Relaxed crystal structures

TbTi4N6 (Cmcm), relaxed in r2SCAN:
{"group": "Cmcm", "cell": {"a": 3.019, "b": 9.955, "c": 15.42}, "sites": [["Tb", "4c", 0, 0.1512, 0.25], ["Ti", "8f", 0, 0.1068, 0.6336], ["Ti", "8f", 0, 0.3703, 0.5489], ["N", "4a", 0, 0, 0], ["N", "4c", 0, 0.8297, 0.25], ["N", "8f", 0, 0.2675, 0.0839], ["N", "8f", 0, 0.4659, 0.6551]]}

TbTi4N6 (C2/m), relaxed in r2SCAN:
{"group": "C2/m", "cell": {"a": 16.697, "b": 3.054, "c": 5.165, "beta": 107.19}, "sites": [["Tb", "2a", 0, 0, 0], ["Ti", "4i", 0.1663, 0, 0.505], ["Ti", "4i", 0.6708, 0, 0.9993], ["N", "4i", 0.1097, 0, 0.7893], ["N", "4i", 0.6018, 0, 0.2662], ["N", "4i", 0.2513, 0, 0.2559]]}

CaTi4N6 (C2/m), relaxed in r2SCAN:
{"group": "C2/m", "cell": {"a": 16.94, "b": 3.038, "c": 5.182, "beta": 107.43}, "sites": [["Ca", "2a", 0, 0, 0], ["Ti", "4i", 0.166, 0, 0.507], ["Ti", "4i", 0.67, 0, 1.0023], ["N", "4i", 0.1126, 0, 0.7898], ["N", "4i", 0.6073, 0, 0.2708], ["N", "4i", 0.2522, 0, 0.2563]]}

TbTi4N6 (Cmcm), relaxed in PBEsol:
{"group": "Cmcm", "cell": {"a": 3.005, "b": 9.887, "c": 15.278}, "sites": [["Tb", "4c", 0, 0.1534, 0.25], ["Ti", "8f", 0, 0.1051, 0.6326], ["Ti", "8f", 0, 0.3695, 0.5484], ["N", "4a", 0, 0, 0], ["N", "4c", 0, 0.8319, 0.25], ["N", "8f", 0, 0.268, 0.0839], ["N", "8f", 0, 0.4652, 0.6559]]}
